Relaxed structures: P63mc CdSe(10-10) on I4/mmm RbAgO(110)

4 cells of CdSe(10-10) on 3 of RbAgO(110), with [2-423] along [1-13]; the film is strained by +0.0% and −0.4% in the plane and +0.3% along its normal. The learned potential PET-MAD placed the film on the substrate, for up to three pairs of terminations. DFT then relaxed up to 6 Å on each side of the interface, with the rest of the substrate held and the rest of the film rigid, and the same atoms of each slab alone.

The interface (36 Ag, 48 Cd, 36 O, 36 Rb and 48 Se atoms), relaxed in r2SCAN+rVV10:
204
Lattice="8.6185 7.0481 0 -8.6185 7.0481 0 0 0 56" pbc="T T F"
Rb 0.003 2.295 7.193
Rb -2.866 4.753 7.194
Rb 2.879 4.753 7.194
Rb -2.87 9.343 7.193
Rb 2.876 9.343 7.193
Rb 0.006 11.801 7.194
O -5.738 4.995 7.521
O 0.008 4.995 7.521
O 5.753 4.995 7.521
Ag -5.743 7.048 7.499
Ag 0.003 7.048 7.499
Ag 5.749 7.048 7.499
O -5.744 9.101 7.526
O 0.002 9.101 7.526
O 5.747 9.101 7.526
Ag -5.74 4.983 9.567
Ag 0.005 4.983 9.567
Ag 5.751 4.983 9.567
Ag -5.744 9.119 9.57
Ag 0.002 9.119 9.57
Ag 5.747 9.119 9.57
O -5.746 5.002 11.615
O 0 5.002 11.615
O 5.746 5.002 11.615
Ag -5.746 7.048 11.625
Ag 0 7.048 11.625
Ag 5.746 7.048 11.625
O -5.746 9.094 11.615
O 0 9.094 11.615
O 5.746 9.094 11.615
Rb 0 2.209 11.778
Rb -2.873 4.84 11.778
Rb 2.873 4.84 11.778
Rb -2.873 9.257 11.778
Rb 2.873 9.257 11.778
Rb 0 11.888 11.778
Rb -5.746 4.84 14.409
Rb 0 4.84 14.409
Rb 5.746 4.84 14.409
Rb -5.746 9.257 14.409
Rb 0 9.257 14.409
Rb 5.746 9.257 14.409
Ag 0 0 14.562
O 0 2.046 14.572
O -2.873 5.002 14.572
O 2.873 5.002 14.572
Ag -2.873 7.048 14.562
Ag 2.873 7.048 14.562
O -2.873 9.094 14.572
O 2.873 9.094 14.572
O 0 12.05 14.572
Ag 0 2.055 16.618
Ag -2.873 4.993 16.618
Ag 2.873 4.993 16.618
Ag -2.873 9.104 16.618
Ag 2.873 9.104 16.618
Ag 0 12.041 16.618
Ag 0 0 18.673
O 0 2.046 18.664
O -2.873 5.002 18.664
O 2.873 5.002 18.664
Ag -2.873 7.048 18.673
Ag 2.873 7.048 18.673
O -2.873 9.094 18.664
O 2.873 9.094 18.664
O 0 12.05 18.664
Rb -5.746 4.84 18.826
Rb 0 4.84 18.826
Rb 5.746 4.84 18.826
Rb -5.746 9.257 18.826
Rb 0 9.257 18.826
Rb 5.746 9.257 18.826
Rb 0 2.209 21.457
Rb -2.873 4.84 21.457
Rb 2.873 4.84 21.457
O 0 5.073 21.521
Rb -2.873 9.257 21.457
Rb 2.873 9.257 21.457
Rb 0 11.888 21.457
O -5.747 4.998 21.583
O 5.748 4.998 21.582
Ag -5.747 7.044 21.594
Ag 5.747 7.044 21.593
O -5.743 9.091 21.62
O 5.743 9.091 21.62
Ag 0 7.112 21.684
O 0 9.15 21.868
Ag -5.733 4.962 23.631
Ag 0 4.987 23.559
Ag 5.733 4.962 23.63
Ag -5.739 9.079 23.672
Ag 5.738 9.079 23.671
Ag 0.001 9.116 23.916
O -0.001 4.925 25.567
O -5.74 4.923 25.662
O 5.74 4.923 25.661
Ag -5.747 6.989 25.718
Ag -0.001 6.979 25.743
Ag 5.747 6.989 25.716
O -5.75 9.056 25.719
O 5.75 9.056 25.718
Rb 0 2.201 25.751
Rb 0 11.947 25.808
Rb -2.951 9.287 25.874
Rb 2.952 9.287 25.875
Rb -2.817 4.696 26.098
Rb 2.815 4.695 26.104
O 0.001 9.114 26.063
Cd 0.005 9.113 28.238
Se -4.229 6.828 28.478
Se 4.249 6.826 28.478
Se 0.01 13.982 28.485
Se 0.013 6.545 28.646
Cd -4.336 9.221 29.297
Cd 4.355 9.221 29.292
Cd 0.011 2.213 29.474
Se -2.02 10.402 29.631
Se 2.038 10.401 29.628
Cd -6.432 6.035 29.66
Cd 6.451 6.037 29.662
Se -2.174 3.52 29.934
Se 2.193 3.521 29.936
Cd -2.167 6.269 29.999
Cd 2.189 6.272 30.003
Se -6.452 6.93 32.238
Se 6.472 6.932 32.24
Cd -2.116 9.778 32.232
Cd 2.135 9.78 32.23
Cd -2.157 2.524 32.42
Cd 2.176 2.523 32.421
Se -2.151 7.124 32.459
Se 2.171 7.127 32.462
Se 0.01 3.5 33.576
Cd -4.299 6.151 33.575
Cd 0.01 6.151 33.575
Cd 4.319 6.151 33.575
Se -4.299 10.548 33.576
Se 0.01 10.548 33.576
Se 4.319 10.548 33.576
Cd 0.01 13.199 33.575
Cd 0.01 2.627 36.074
Se -4.299 7.024 36.074
Se 0.01 7.024 36.074
Se 4.319 7.024 36.074
Cd -4.299 9.675 36.074
Cd 0.01 9.675 36.074
Cd 4.319 9.675 36.074
Se 0.01 14.072 36.074
Se -2.145 3.5 37.337
Se 2.164 3.5 37.337
Cd -6.454 6.151 37.336
Cd -2.145 6.151 37.336
Cd 2.165 6.151 37.336
Cd 6.474 6.151 37.336
Se -2.145 10.548 37.337
Se 2.164 10.548 37.337
Cd -2.145 2.627 39.835
Cd 2.164 2.627 39.835
Se -6.454 7.024 39.834
Se -2.145 7.024 39.834
Se 2.164 7.024 39.834
Se 6.474 7.024 39.834
Cd -2.145 9.675 39.835
Cd 2.165 9.675 39.835
Se 0.01 3.5 41.097
Cd -4.299 6.151 41.097
Cd 0.01 6.151 41.097
Cd 4.319 6.151 41.097
Se -4.299 10.548 41.097
Se 0.01 10.548 41.097
Se 4.319 10.548 41.097
Cd 0.01 13.199 41.097
Cd 0.01 2.627 43.596
Se -4.299 7.024 43.595
Se 0.01 7.024 43.595
Se 4.319 7.024 43.595
Cd -4.299 9.675 43.596
Cd 0.01 9.675 43.596
Cd 4.319 9.675 43.596
Se 0.01 14.072 43.595
Cd -6.453 6.104 44.797
Cd -2.144 6.104 44.797
Cd 2.166 6.104 44.797
Cd 6.475 6.104 44.797
Se -2.145 3.457 44.887
Se 2.164 3.457 44.887
Se -2.145 10.505 44.887
Se 2.164 10.505 44.887
Se -6.453 6.959 47.314
Se -2.144 6.959 47.314
Se 2.165 6.959 47.314
Se 6.474 6.959 47.314
Cd -2.144 2.627 47.441
Cd 2.165 2.627 47.441
Cd -2.144 9.675 47.441
Cd 2.165 9.675 47.441
Cd -4.296 5.635 47.956
Cd 0.013 5.635 47.956
Cd 4.322 5.635 47.956
Cd 0.013 12.683 47.956
Se 0.009 3.257 48.801
Se -4.3 10.306 48.801
Se 0.009 10.306 48.801
Se 4.318 10.306 48.801

The strained slab of P63mc CdSe(10-10) alone (48 Cd and 48 Se atoms), relaxed in r2SCAN+rVV10:
96
Lattice="8.6185 7.0481 0 -8.6185 7.0481 0 0 0 33.6" pbc="T T F"
Se -4.3 6.84 6.585
Se 0.01 6.838 6.587
Se 4.32 6.838 6.586
Se 0.008 13.887 6.587
Cd 0.013 2.165 7.434
Cd -4.296 9.216 7.431
Cd 0.015 9.214 7.433
Cd 4.322 9.213 7.432
Cd -6.453 6.202 7.942
Cd -2.145 6.202 7.941
Cd 2.166 6.2 7.942
Cd 6.475 6.2 7.942
Se -2.144 3.485 8.073
Se 2.167 3.483 8.074
Se -2.142 10.531 8.073
Se 2.168 10.533 8.074
Se -6.454 7.029 10.5
Se -2.144 7.029 10.499
Se 2.165 7.029 10.499
Se 6.474 7.03 10.499
Cd -2.143 2.628 10.589
Cd 2.166 2.627 10.589
Cd -2.143 9.675 10.59
Cd 2.167 9.676 10.589
Se -4.299 3.549 11.79
Se 0.011 3.549 11.79
Se 4.32 3.549 11.79
Cd -4.299 6.201 11.789
Cd 0.011 6.201 11.789
Cd 4.32 6.201 11.789
Se 0.011 10.597 11.79
Cd 0.011 13.249 11.789
Se 0.011 0.025 14.288
Cd 0.011 2.676 14.288
Se -4.299 7.073 14.288
Se 0.011 7.073 14.288
Se 4.32 7.073 14.288
Cd -4.299 9.725 14.288
Cd 0.011 9.725 14.288
Cd 4.32 9.725 14.288
Se -2.144 3.549 15.55
Se 2.165 3.549 15.55
Cd -6.453 6.201 15.55
Cd -2.144 6.201 15.55
Cd 2.165 6.201 15.55
Cd 6.474 6.201 15.55
Se -2.144 10.597 15.55
Se 2.165 10.597 15.55
Cd -2.144 2.676 18.049
Cd 2.165 2.676 18.049
Se -6.453 7.073 18.048
Se -2.144 7.073 18.048
Se 2.165 7.073 18.048
Se 6.474 7.073 18.048
Cd -2.144 9.725 18.049
Cd 2.165 9.725 18.049
Se -4.299 3.549 19.311
Se 0.011 3.549 19.311
Se 4.32 3.549 19.311
Cd -4.299 6.201 19.311
Cd 0.011 6.201 19.311
Cd 4.32 6.201 19.311
Se 0.011 10.597 19.311
Cd 0.011 13.249 19.311
Se 0.011 0.025 21.809
Cd 0.011 2.676 21.809
Se -4.299 7.073 21.809
Se 0.011 7.073 21.809
Se 4.32 7.073 21.809
Cd -4.299 9.725 21.809
Cd 0.011 9.725 21.809
Cd 4.32 9.725 21.809
Cd -6.452 6.154 23.011
Cd -2.143 6.154 23.011
Cd 2.166 6.154 23.011
Cd 6.475 6.154 23.011
Se -2.145 3.507 23.101
Se 2.165 3.507 23.101
Se -2.145 10.555 23.101
Se 2.165 10.555 23.101
Se -6.453 7.008 25.527
Se -2.143 7.008 25.527
Se 2.166 7.008 25.527
Se 6.475 7.008 25.527
Cd -2.144 2.676 25.655
Cd 2.166 2.676 25.655
Cd -2.144 9.725 25.655
Cd 2.165 9.725 25.655
Cd -4.296 5.684 26.17
Cd 0.014 5.684 26.17
Cd 4.323 5.685 26.17
Cd 0.014 12.733 26.17
Se 0.01 3.307 27.015
Se -4.3 10.355 27.015
Se 0.01 10.355 27.015
Se 4.319 10.355 27.015
